Relaxed structures from a DFT study of an adlayer of CH2CHCH2 on Pt(111)

They can include metastable forms and reference structures, such as a clean host or a free molecule. Learned potentials proposed many of the starting structures, and made any amorphous part.

A slab (C24H40Pt76), relaxed in rev-vdW-DF2 with the first 38 atoms held:
140
Lattice="12.1874 0 0 -6.0937 10.5546 0 0 0 25" pbc="T T F"
Pt 0 0 6
Pt 4.811 0.555 6
Pt 9.622 1.111 6
Pt 2.245 1.667 6
Pt 7.056 2.222 6
Pt -0.321 2.777 6
Pt 4.49 3.333 6
Pt 9.301 3.889 6
Pt 1.924 4.444 6
Pt 6.735 5 6
Pt -0.641 5.555 6
Pt 4.169 6.111 6
Pt -3.207 6.666 6
Pt 1.604 7.222 6
Pt 6.414 7.777 6
Pt -0.962 8.333 6
Pt 3.849 8.888 6
Pt -3.528 9.444 6
Pt 1.283 9.999 6
Pt 3.207 0.37 8.283
Pt 8.018 0.926 8.283
Pt 0.641 1.481 8.283
Pt 5.452 2.037 8.283
Pt 10.263 2.592 8.283
Pt 2.886 3.148 8.283
Pt 7.697 3.703 8.283
Pt 0.321 4.259 8.283
Pt 5.132 4.814 8.283
Pt -2.245 5.37 8.283
Pt 2.566 5.925 8.283
Pt 7.377 6.481 8.283
Pt 0 7.036 8.283
Pt 4.811 7.592 8.283
Pt -2.566 8.147 8.283
Pt 2.245 8.703 8.283
Pt -5.132 9.258 8.283
Pt -0.321 9.814 8.283
Pt 4.49 10.369 8.283
Pt 1.642 0.195 10.549
Pt 6.415 0.755 10.499
Pt 8.334 5.166 10.529
Pt -1.58 6.82 10.513
Pt 0.639 8.484 10.505
Pt 5.457 9.079 10.515
Pt 2.94 10.171 10.544
Pt 11.208 1.349 10.579
Pt 3.868 1.881 10.563
Pt 8.646 2.37 10.59
Pt 1.28 2.992 10.615
Pt 6.106 3.563 10.584
Pt -1.242 4.065 10.612
Pt 3.525 4.628 10.618
Pt 5.782 6.299 10.621
Pt 3.198 7.377 10.55
Pt -4.184 7.998 10.551
Pt -1.926 9.608 10.571
Pt 0.986 5.695 10.667
Pt 0.003 0.085 12.723
Pt -3.213 6.718 12.702
Pt 1.316 9.98 12.68
Pt 4.842 0.504 12.811
Pt 2.238 1.716 12.794
Pt 9.315 3.847 12.782
Pt 7.03 2.217 12.901
Pt 4.538 3.376 12.917
Pt 4.156 6.105 12.915
Pt 1.576 7.243 12.892
Pt 6.456 7.898 12.894
Pt -0.953 8.296 12.863
Pt 3.875 8.847 12.865
Pt 6.839 5.058 13.038
Pt -0.717 5.532 12.988
Pt 9.555 1.03 13.057
Pt -0.353 2.792 13.137
Pt -3.488 9.509 13.054
Pt 1.928 4.473 13.237
C 5.41 0.642 14.806
C 6.093 1.95 14.821
C -0.453 7.656 14.839
C 4.451 8.178 14.822
C 5.102 3.034 14.908
C -0.997 6.28 14.924
C 4.09 6.757 14.894
C 1.022 7.688 14.864
C 5.898 8.412 14.86
H 8.02 6.316 14.966
C 7.373 5.424 15.059
H 6.162 9.447 15.092
H -0.086 10.322 15.076
C 9.482 0.869 15.16
C -0.156 2.42 15.182
H -2.048 6.227 15.234
H 1.461 8.645 15.159
C -3.38 9.412 15.153
H 4.454 0.664 15.337
H -0.232 1.333 15.271
H 0.893 2.658 15.338
H 2.441 3.152 15.344
H 5.467 3.962 15.35
C 2.438 4.251 15.299
H 3.469 4.584 15.35
H 3.097 6.588 15.288
H 10.492 0.541 15.423
H 9.384 1.945 15.358
H 7.005 2.075 15.418
H 4.183 2.686 15.389
H 9.041 4.056 15.351
H 4.827 6.138 15.422
H -3.911 8.477 15.375
H 3.801 8.865 15.38
H -2.333 9.282 15.433
H -0.365 5.621 15.528
H 1.432 6.866 15.46
H 6.456 7.712 15.499
H -0.953 8.414 15.457
H 1.14 0.321 15.58
H 6.459 5.716 15.591
C 8.088 4.374 15.791
H 7.472 0.278 15.878
C -3.961 10.553 15.886
C 8.539 0.149 16.03
H -1.343 4.072 16.089
C -0.967 3.061 16.251
C 1.702 4.782 16.457
H 0.669 4.472 16.605
C 2.695 0.646 16.921
C 7.683 3.828 16.948
C 2.826 10.001 17.113
H 3.676 0.37 17.318
H 2.168 1.457 17.43
H 6.732 4.113 17.41
C 2.262 5.5 17.448
H 3.309 5.813 17.422
H 3.879 9.854 17.367
C -1.163 2.5 17.453
H 8.286 3.082 17.468
H -0.802 1.494 17.684
H 2.089 9.561 17.789
H -1.671 3.038 18.256
H 1.685 5.777 18.333

A slab (C24H40Pt76), relaxed in rev-vdW-DF2 with the first 38 atoms held:
140
Lattice="12.1874 0 0 -6.0937 10.5546 0 0 0 25" pbc="T T F"
Pt 0 0 6
Pt 4.811 0.555 6
Pt 9.622 1.111 6
Pt 2.245 1.667 6
Pt 7.056 2.222 6
Pt -0.321 2.777 6
Pt 4.49 3.333 6
Pt 9.301 3.889 6
Pt 1.924 4.444 6
Pt 6.735 5 6
Pt -0.641 5.555 6
Pt 4.169 6.111 6
Pt -3.207 6.666 6
Pt 1.604 7.222 6
Pt 6.414 7.777 6
Pt -0.962 8.333 6
Pt 3.849 8.888 6
Pt -3.528 9.444 6
Pt 1.283 9.999 6
Pt 3.207 0.37 8.283
Pt 8.018 0.926 8.283
Pt 0.641 1.481 8.283
Pt 5.452 2.037 8.283
Pt 10.263 2.592 8.283
Pt 2.886 3.148 8.283
Pt 7.697 3.703 8.283
Pt 0.321 4.259 8.283
Pt 5.132 4.814 8.283
Pt -2.245 5.37 8.283
Pt 2.566 5.925 8.283
Pt 7.377 6.481 8.283
Pt 0 7.036 8.283
Pt 4.811 7.592 8.283
Pt -2.566 8.147 8.283
Pt 2.245 8.703 8.283
Pt -5.132 9.258 8.283
Pt -0.321 9.814 8.283
Pt 4.49 10.369 8.283
Pt 1.645 0.19 10.539
Pt 6.411 0.755 10.49
Pt 8.367 5.175 10.542
Pt 3.196 7.38 10.529
Pt 0.618 8.48 10.502
Pt 5.469 9.087 10.504
Pt 2.939 10.187 10.529
Pt 11.211 1.361 10.576
Pt 3.866 1.871 10.564
Pt 8.661 2.389 10.617
Pt 1.265 3.005 10.613
Pt 6.108 3.553 10.557
Pt 3.519 4.628 10.608
Pt 0.971 5.705 10.643
Pt 5.795 6.308 10.601
Pt -1.624 6.816 10.577
Pt -4.165 7.98 10.585
Pt -1.925 9.602 10.591
Pt -1.274 4.062 10.661
Pt -0.001 0.124 12.711
Pt 1.304 9.995 12.655
Pt 4.84 0.489 12.85
Pt 2.237 1.726 12.779
Pt 3.857 8.852 12.81
Pt 7.008 2.185 12.882
Pt 4.528 3.364 12.899
Pt 9.303 3.807 12.932
Pt 6.824 5.022 12.899
Pt 4.189 6.11 12.876
Pt -3.26 6.747 12.909
Pt 1.607 7.264 12.878
Pt 6.433 7.954 12.899
Pt -0.955 8.271 12.901
Pt -0.664 5.531 12.952
Pt 9.564 1.013 13.079
Pt -3.514 9.538 13.053
Pt -0.338 2.799 13.191
Pt 1.959 4.481 13.238
C 5.469 0.648 14.834
C 6.119 1.977 14.816
C 4.221 6.767 14.85
C 1.125 7.874 14.832
C 4.41 8.227 14.775
C 5.824 8.605 14.831
C 5.095 3.036 14.886
C 8.718 4.028 14.916
C 7.712 5.104 14.858
C -0.593 6.167 14.925
C 8.327 6.441 14.882
C -0.329 7.623 14.855
H 1.424 8.91 15.014
H 6.031 9.67 14.996
C -3.349 9.568 15.149
H 0.018 10.356 15.09
C 9.62 0.747 15.174
C -0.079 2.398 15.24
H 7.617 7.197 15.174
H -0.146 1.313 15.342
H 0.974 2.652 15.332
H 8.368 3.087 15.335
H 5.421 3.976 15.334
C 2.506 4.294 15.319
H 3.54 4.613 15.306
H 0.266 5.63 15.33
H 5.061 6.24 15.332
H 3.271 6.492 15.286
H 3.676 8.82 15.33
H -2.268 9.445 15.259
H 10.585 0.268 15.366
H 4.563 0.644 15.449
H 9.709 1.81 15.411
H 4.193 2.667 15.382
H 2.491 3.2 15.369
H 9.637 4.335 15.418
H -1.509 5.88 15.436
H 2.617 1.179 15.502
H 6.995 2.116 15.461
H 6.823 4.985 15.497
H -2.957 6.534 15.495
H 1.689 7.199 15.489
H -0.946 8.268 15.503
H 6.379 8.012 15.573
H -3.829 8.678 15.557
C 2.284 0.204 15.879
H 7.58 0.477 15.994
C 8.618 0.171 16.089
H -0.901 4.17 16.244
C -0.82 3.087 16.315
C 1.853 4.82 16.532
H 0.875 4.425 16.8
C 1.542 0.164 16.997
C 2.831 9.959 17.151
H 3.448 6.013 17.328
C -1.297 2.514 17.433
C 2.439 5.614 17.449
H 3.854 9.631 17.356
H -4.904 9.768 17.41
H 1.282 1.072 17.543
H 10.937 1.438 17.602
H 2.062 9.646 17.861
H -1.751 3.118 18.221
H 1.922 5.861 18.379

A slab (C24H40Pt76), relaxed in rev-vdW-DF2 with the first 38 atoms held:
140
Lattice="12.1874 0 0 -6.0937 10.5546 0 0 0 25" pbc="T T F"
Pt 0 0 6
Pt 4.811 0.555 6
Pt 9.622 1.111 6
Pt 2.245 1.667 6
Pt 7.056 2.222 6
Pt -0.321 2.777 6
Pt 4.49 3.333 6
Pt 9.301 3.889 6
Pt 1.924 4.444 6
Pt 6.735 5 6
Pt -0.641 5.555 6
Pt 4.169 6.111 6
Pt -3.207 6.666 6
Pt 1.604 7.222 6
Pt 6.414 7.777 6
Pt -0.962 8.333 6
Pt 3.849 8.888 6
Pt -3.528 9.444 6
Pt 1.283 9.999 6
Pt 3.207 0.37 8.283
Pt 8.018 0.926 8.283
Pt 0.641 1.481 8.283
Pt 5.452 2.037 8.283
Pt 10.263 2.592 8.283
Pt 2.886 3.148 8.283
Pt 7.697 3.703 8.283
Pt 0.321 4.259 8.283
Pt 5.132 4.814 8.283
Pt -2.245 5.37 8.283
Pt 2.566 5.925 8.283
Pt 7.377 6.481 8.283
Pt 0 7.036 8.283
Pt 4.811 7.592 8.283
Pt -2.566 8.147 8.283
Pt 2.245 8.703 8.283
Pt -5.132 9.258 8.283
Pt -0.321 9.814 8.283
Pt 4.49 10.369 8.283
Pt 1.646 0.19 10.544
Pt 6.415 0.756 10.485
Pt 8.365 5.178 10.543
Pt 3.196 7.381 10.527
Pt 0.616 8.481 10.502
Pt 5.471 9.089 10.508
Pt 2.944 10.188 10.528
Pt 11.212 1.363 10.581
Pt 3.862 1.872 10.56
Pt 8.663 2.391 10.616
Pt 1.263 3.003 10.619
Pt 6.108 3.555 10.556
Pt 3.517 4.628 10.603
Pt 0.969 5.705 10.64
Pt 5.796 6.311 10.601
Pt -1.627 6.817 10.577
Pt -4.168 7.983 10.593
Pt -1.928 9.598 10.585
Pt -1.276 4.064 10.66
Pt 0.002 0.13 12.715
Pt 1.313 9.994 12.652
Pt 4.855 0.491 12.818
Pt 2.236 1.725 12.789
Pt 3.857 8.851 12.813
Pt 7.014 2.189 12.876
Pt 4.529 3.362 12.89
Pt 9.296 3.813 12.933
Pt 6.821 5.032 12.899
Pt -0.669 5.539 12.948
Pt 4.186 6.107 12.868
Pt -3.263 6.756 12.915
Pt 1.607 7.262 12.872
Pt 6.436 7.969 12.911
Pt -0.955 8.276 12.905
Pt 9.564 1.015 13.09
Pt -3.483 9.557 13.079
Pt -0.349 2.815 13.2
Pt 1.955 4.474 13.228
C 5.468 0.631 14.803
C 6.112 1.96 14.807
C 4.207 6.747 14.846
C 1.131 7.869 14.828
C 4.388 8.208 14.777
C 5.802 8.587 14.845
C 5.086 3.015 14.879
C 8.704 4.033 14.915
C 7.703 5.114 14.86
C -0.594 6.17 14.922
C 8.324 6.448 14.889
C -0.324 7.624 14.853
H 1.433 8.904 15.01
H 5.989 9.655 15.015
H 0.007 10.336 15.074
C 9.6 0.745 15.187
H 7.617 7.204 15.192
C -3.363 9.588 15.182
C -0.138 2.462 15.261
H 8.349 3.094 15.332
H 2.476 3.165 15.347
H 5.407 3.952 15.338
C 2.499 4.261 15.305
H 3.535 4.575 15.292
H 0.261 5.628 15.328
H 5.049 6.222 15.326
H 3.258 6.462 15.28
H 3.652 8.796 15.335
H 10.56 0.254 15.379
H 4.527 0.628 15.355
H -0.284 1.385 15.36
H 9.694 1.806 15.434
H 4.176 2.634 15.351
H 0.927 2.658 15.366
H 9.625 4.336 15.416
H -1.513 5.888 15.429
H -3.99 8.736 15.446
H 6.988 2.098 15.451
H 6.811 4.995 15.495
H -2.96 6.537 15.502
H 1.692 7.191 15.484
H -0.936 8.274 15.499
H -2.333 9.354 15.471
H 1.227 0.548 15.57
H 6.348 7.994 15.593
C 2.215 0.219 15.882
H 7.559 0.471 16.006
C 8.597 0.166 16.1
H -0.952 4.23 16.312
C -0.858 3.146 16.358
C 1.855 4.794 16.519
H 0.868 4.423 16.784
C 2.784 0.856 16.921
C 2.812 9.951 17.159
H 3.756 0.56 17.325
H 3.477 5.944 17.325
H 2.271 1.677 17.426
C 2.459 5.569 17.442
H 3.836 9.624 17.363
C -1.291 2.541 17.475
H 10.971 1.461 17.616
H 2.045 9.634 17.869
H -1.725 3.116 18.296
H 1.946 5.821 18.373

A slab (C24H40Pt76), relaxed in rev-vdW-DF2 with the first 38 atoms held:
140
Lattice="12.1874 0 0 -6.0937 10.5546 0 0 0 25" pbc="T T F"
Pt 0 0 6
Pt 4.811 0.555 6
Pt 9.622 1.111 6
Pt 2.245 1.667 6
Pt 7.056 2.222 6
Pt -0.321 2.777 6
Pt 4.49 3.333 6
Pt 9.301 3.889 6
Pt 1.924 4.444 6
Pt 6.735 5 6
Pt -0.641 5.555 6
Pt 4.169 6.111 6
Pt -3.207 6.666 6
Pt 1.604 7.222 6
Pt 6.414 7.777 6
Pt -0.962 8.333 6
Pt 3.849 8.888 6
Pt -3.528 9.444 6
Pt 1.283 9.999 6
Pt 3.207 0.37 8.283
Pt 8.018 0.926 8.283
Pt 0.641 1.481 8.283
Pt 5.452 2.037 8.283
Pt 10.263 2.592 8.283
Pt 2.886 3.148 8.283
Pt 7.697 3.703 8.283
Pt 0.321 4.259 8.283
Pt 5.132 4.814 8.283
Pt -2.245 5.37 8.283
Pt 2.566 5.925 8.283
Pt 7.377 6.481 8.283
Pt 0 7.036 8.283
Pt 4.811 7.592 8.283
Pt -2.566 8.147 8.283
Pt 2.245 8.703 8.283
Pt -5.132 9.258 8.283
Pt -0.321 9.814 8.283
Pt 4.49 10.369 8.283
Pt 6.43 0.745 10.503
Pt 6.094 3.508 10.515
Pt 8.375 5.146 10.513
Pt 5.743 6.328 10.531
Pt -1.572 6.806 10.529
Pt 3.176 7.391 10.548
Pt -4.17 7.993 10.541
Pt 0.636 8.483 10.509
Pt 5.452 9.093 10.515
Pt 1.641 0.187 10.552
Pt 11.204 1.353 10.586
Pt 3.856 1.862 10.562
Pt 1.245 2.994 10.607
Pt 3.494 4.617 10.6
Pt -1.917 9.6 10.583
Pt 2.939 10.186 10.557
Pt 8.68 2.405 10.671
Pt -1.298 4.046 10.744
Pt 0.951 5.683 10.674
Pt -0.004 0.069 12.724
Pt 6.721 5.06 12.674
Pt -3.231 6.708 12.702
Pt 1.317 9.974 12.693
Pt 4.845 0.505 12.829
Pt 2.228 1.71 12.779
Pt 7.035 2.203 12.889
Pt 4.518 3.36 12.893
Pt 4.124 6.091 12.877
Pt 1.596 7.238 12.882
Pt 6.484 7.878 12.855
Pt -0.937 8.286 12.888
Pt 3.906 8.831 12.904
Pt 9.554 1.039 13.08
Pt -0.734 5.529 13.052
Pt -3.482 9.511 13.076
Pt -0.38 2.781 13.179
Pt 9.207 3.936 13.232
Pt 1.892 4.454 13.232
C 5.407 0.727 14.82
C 6.133 2.019 14.825
H 7.281 4.442 14.844
C 4.571 8.07 14.835
C 5.166 3.13 14.882
C 4.189 6.655 14.882
C -0.356 7.671 14.866
C 1.116 7.679 14.865
C 6.026 8.247 14.861
H 8.471 5.732 15.047
C -0.936 6.316 14.983
H -0.147 1.105 15.133
C -0.019 2.193 15.141
C 8.349 4.637 15.059
H -0.118 10.399 15.132
C 9.56 0.778 15.164
H 1.575 8.628 15.151
H 6.346 9.246 15.154
C -3.296 9.354 15.176
H 4.442 0.79 15.334
H 1.051 2.351 15.269
H 2.453 3.119 15.328
H 5.555 4.078 15.269
C 2.417 4.216 15.285
H 3.436 4.579 15.333
H 4.964 6.017 15.335
H -1.98 6.316 15.299
H 3.216 6.489 15.326
H 10.543 0.356 15.394
H 9.577 1.851 15.398
H 4.264 2.83 15.425
H 1.528 6.848 15.446
H 6.565 7.463 15.42
H -3.754 8.372 15.364
H 3.948 8.764 15.416
H -2.23 9.286 15.392
H 7.03 2.108 15.454
H -0.83 8.455 15.474
H -0.334 5.634 15.594
H 1.148 0.1 15.829
H 7.511 0.29 15.85
C 8.568 0.116 16.026
C -3.901 10.409 16.009
H -1.222 3.773 16.123
C -0.772 2.79 16.273
C 8.633 4.121 16.408
C 1.668 4.722 16.445
H 8.516 3.048 16.593
H 0.643 4.387 16.583
C 2.798 0.505 17.018
C 2.806 9.958 17.117
H 3.832 0.3 17.308
H -3.165 5.998 17.341
C 2.212 5.444 17.442
H 3.253 5.775 17.424
H 3.848 9.766 17.388
C -0.894 2.207 17.474
C 8.909 4.917 17.457
H 2.258 1.247 17.611
H -0.473 1.22 17.683
H 2.041 9.557 17.786
H -1.415 2.705 18.294
H 1.626 5.704 18.327
H 9.011 4.513 18.466

A slab (C27H45Pt76), relaxed in rev-vdW-DF2 with the first 38 atoms held:
148
Lattice="12.1874 0 0 -6.0937 10.5546 0 0 0 25" pbc="T T F"
Pt 0 0 6
Pt 4.811 0.555 6
Pt 9.622 1.111 6
Pt 2.245 1.667 6
Pt 7.056 2.222 6
Pt -0.321 2.777 6
Pt 4.49 3.333 6
Pt 9.301 3.889 6
Pt 1.924 4.444 6
Pt 6.735 5 6
Pt -0.641 5.555 6
Pt 4.169 6.111 6
Pt -3.207 6.666 6
Pt 1.604 7.222 6
Pt 6.414 7.777 6
Pt -0.962 8.333 6
Pt 3.849 8.888 6
Pt -3.528 9.444 6
Pt 1.283 9.999 6
Pt 3.207 0.37 8.283
Pt 8.018 0.926 8.283
Pt 0.641 1.481 8.283
Pt 5.452 2.037 8.283
Pt 10.263 2.592 8.283
Pt 2.886 3.148 8.283
Pt 7.697 3.703 8.283
Pt 0.321 4.259 8.283
Pt 5.132 4.814 8.283
Pt -2.245 5.37 8.283
Pt 2.566 5.925 8.283
Pt 7.377 6.481 8.283
Pt 0 7.036 8.283
Pt 4.811 7.592 8.283
Pt -2.566 8.147 8.283
Pt 2.245 8.703 8.283
Pt -5.132 9.258 8.283
Pt -0.321 9.814 8.283
Pt 4.49 10.369 8.283
Pt 1.643 0.151 10.528
Pt 6.415 0.773 10.495
Pt 3.869 1.859 10.536
Pt -1.607 6.803 10.524
Pt 3.192 7.384 10.527
Pt 0.632 8.505 10.489
Pt 5.466 9.048 10.495
Pt 2.959 10.215 10.521
Pt 11.24 1.356 10.57
Pt 8.731 2.422 10.603
Pt 1.271 3.008 10.594
Pt 6.071 3.553 10.591
Pt 3.506 4.635 10.617
Pt 8.331 5.119 10.583
Pt 0.965 5.706 10.644
Pt 5.779 6.275 10.634
Pt -4.18 7.952 10.561
Pt -1.933 9.632 10.602
Pt -1.242 4.05 10.729
Pt -0.007 0.03 12.666
Pt 2.229 1.664 12.693
Pt 7.177 2.251 12.733
Pt -3.278 6.628 12.727
Pt 1.351 10.041 12.653
Pt 1.566 7.287 12.848
Pt -0.976 8.31 12.802
Pt 3.853 8.879 12.793
Pt 4.843 0.464 12.878
Pt 4.382 3.349 12.897
Pt 4.112 6.124 12.926
Pt 6.4 7.838 12.928
Pt -0.687 5.575 12.992
Pt 9.639 1.083 13.092
Pt 9.405 3.892 13.137
Pt 6.741 4.937 13.082
Pt -3.541 9.398 13.122
Pt -0.221 2.706 13.347
Pt 1.846 4.528 13.256
H 6.488 2.057 14.74
C 5.454 1.668 14.766
C -0.422 7.813 14.782
C 1.042 7.857 14.795
C 4.287 8.293 14.777
C 5.746 8.454 14.849
H 0.084 0.699 14.879
C 4.395 2.637 14.866
C -0.97 6.455 14.874
C 3.92 6.876 14.877
C 5.263 0.288 14.96
H 1.559 1.645 15.018
H 5.331 5.029 15.05
H 1.478 8.832 15.044
H 3.451 2.149 15.13
H -4.18 7.946 15.146
H 6.08 9.471 15.062
C 9.693 0.92 15.184
C 0.467 1.694 15.157
C 9.185 4.177 15.188
C 6.407 5.054 15.188
H -2.026 6.433 15.158
H 2.914 6.7 15.208
C -3.494 8.798 15.161
H 0.062 10.25 15.151
H 8.681 5.139 15.297
H -2.501 8.393 15.326
H 3.65 8.995 15.325
H 10.486 0.203 15.423
H 10.053 1.928 15.401
H 2.077 3.338 15.444
H 8.447 3.383 15.369
C 2.191 4.415 15.353
H 3.241 4.685 15.439
H 6.728 6.08 15.406
H -0.908 8.576 15.394
H 4.601 3.474 15.533
H -0.376 5.788 15.496
H 4.617 6.336 15.523
H 1.431 7.081 15.457
H -1.749 10.537 15.457
H 6.217 7.753 15.553
H 7.668 1.355 15.89
H -1.064 3.445 15.912
C 8.505 0.668 16.01
C -1.92 4.056 16.186
H 6.543 3.139 16.345
C -3.83 9.713 16.266
H -4.792 10.223 16.262
C 6.696 4.219 16.38
C 1.441 5.014 16.464
C 0.158 1.9 16.592
H 0.411 4.694 16.598
H -0.86 1.685 16.924
C 2.322 10.318 17.001
H 3.134 9.623 17.232
H 2.112 2.361 17.338
C -3.05 9.887 17.349
C -1.939 4.619 17.402
C 1.975 5.778 17.435
H 3.021 6.095 17.419
H -2.086 9.381 17.453
C 1.06 2.166 17.553
C 6.951 4.754 17.585
H 1.433 10.26 17.633
H -2.737 5.291 17.718
H 7.087 5.833 17.712
H -1.142 4.418 18.123
H -3.373 10.515 18.181
H 1.376 6.087 18.295
H 7.022 4.134 18.479
H 0.763 2.182 18.603

A slab (C27H45Pt76), relaxed in rev-vdW-DF2 with the first 38 atoms held:
148
Lattice="12.1874 0 0 -6.0937 10.5546 0 0 0 25" pbc="T T F"
Pt 0 0 6
Pt 4.811 0.555 6
Pt 9.622 1.111 6
Pt 2.245 1.667 6
Pt 7.056 2.222 6
Pt -0.321 2.777 6
Pt 4.49 3.333 6
Pt 9.301 3.889 6
Pt 1.924 4.444 6
Pt 6.735 5 6
Pt -0.641 5.555 6
Pt 4.169 6.111 6
Pt -3.207 6.666 6
Pt 1.604 7.222 6
Pt 6.414 7.777 6
Pt -0.962 8.333 6
Pt 3.849 8.888 6
Pt -3.528 9.444 6
Pt 1.283 9.999 6
Pt 3.207 0.37 8.283
Pt 8.018 0.926 8.283
Pt 0.641 1.481 8.283
Pt 5.452 2.037 8.283
Pt 10.263 2.592 8.283
Pt 2.886 3.148 8.283
Pt 7.697 3.703 8.283
Pt 0.321 4.259 8.283
Pt 5.132 4.814 8.283
Pt -2.245 5.37 8.283
Pt 2.566 5.925 8.283
Pt 7.377 6.481 8.283
Pt 0 7.036 8.283
Pt 4.811 7.592 8.283
Pt -2.566 8.147 8.283
Pt 2.245 8.703 8.283
Pt -5.132 9.258 8.283
Pt -0.321 9.814 8.283
Pt 4.49 10.369 8.283
Pt 6.093 3.513 10.514
Pt 3.481 4.567 10.536
Pt 8.36 5.116 10.54
Pt 5.799 6.32 10.497
Pt -1.571 6.828 10.527
Pt 3.193 7.424 10.479
Pt -4.151 7.983 10.543
Pt 0.632 8.524 10.492
Pt 5.459 9.123 10.508
Pt 1.626 0.17 10.606
Pt 6.37 0.757 10.556
Pt 3.846 1.835 10.593
Pt 1.227 2.97 10.617
Pt 0.948 5.681 10.616
Pt -1.929 9.634 10.649
Pt 2.914 10.226 10.566
Pt 11.218 1.325 10.672
Pt 8.693 2.406 10.663
Pt -1.292 4.049 10.715
Pt 4.137 6.088 12.644
Pt -3.213 6.596 12.681
Pt 1.256 10.043 12.723
Pt 2.227 1.718 12.784
Pt 6.736 5.06 12.783
Pt 1.644 7.244 12.758
Pt 6.387 7.825 12.814
Pt 3.838 8.861 12.821
Pt 0.037 0.006 12.899
Pt 7.013 2.198 12.853
Pt 4.542 3.355 12.896
Pt -0.884 8.319 12.867
Pt -0.657 5.556 13.011
Pt 9.544 1.061 13.124
Pt -3.494 9.277 13.137
Pt 4.689 0.512 13.175
Pt -0.317 2.728 13.174
Pt 9.281 3.876 13.235
Pt 1.989 4.492 13.157
C 1.362 7.735 14.748
C 6.509 2.579 14.834
C 5.516 3.663 14.806
C 6.114 5.017 14.765
C -0.096 7.749 14.806
C 4.319 8.284 14.786
C 5.778 8.456 14.778
C -0.689 6.414 14.944
C 6.152 9.88 14.861
H 5.415 5.833 14.959
H 3.967 7.269 14.996
H -3.516 7.381 15.001
H 1.833 8.681 14.994
H 3.051 0.325 15.129
C -3.277 8.445 15.144
C 4.038 0.798 15.188
C 9.226 0.971 15.202
H 7.476 2.888 15.211
H 8.843 5.478 15.168
H -2.197 8.563 15.182
H 6.174 1.666 15.306
H 3.88 1.877 15.274
C -0.339 2.718 15.266
H 2.717 3.374 15.296
C 2.28 4.379 15.261
C 9.287 4.486 15.329
H -1.705 6.456 15.328
H 1.829 6.911 15.291
H -5.063 10.097 15.285
H 7.204 0.11 15.449
H 8.995 2.025 15.376
H -0.217 3.793 15.426
H 7.014 5.154 15.369
H 6.372 7.738 15.359
H -0.516 8.563 15.41
H 3.779 9.012 15.401
H 5.393 10.483 15.355
H 4.65 3.539 15.469
H -1.832 4.584 15.461
H -0.065 5.732 15.543
H -1.353 2.479 15.571
H 1.262 4.326 15.64
H 10.196 0.767 15.667
H 1.654 1.866 15.743
C 8.206 0.152 15.883
H 4.098 5.409 16.022
C 0.629 1.969 16.104
C 3.031 5.26 16.174
C 4.753 0.312 16.386
C -3.826 8.879 16.448
H -1.134 9.796 16.477
C 8.75 3.926 16.594
H 7.67 3.879 16.758
H -3.644 9.905 16.78
H 7.628 6.981 17.093
C 2.338 10.084 17.052
C 0.328 1.457 17.307
C 2.492 5.803 17.281
C -4.392 8.036 17.329
C 5.064 1.085 17.44
H 4.861 2.16 17.442
H 1.432 5.681 17.523
H 3.324 10.098 17.527
H -1.572 3.691 17.606
H 1.544 9.544 17.573
H -0.683 1.511 17.72
C 9.527 3.627 17.651
H 1.088 0.971 17.921
H 3.097 6.381 17.981
H 5.525 0.667 18.335
H -4.674 8.368 18.329
H 9.085 3.331 18.605
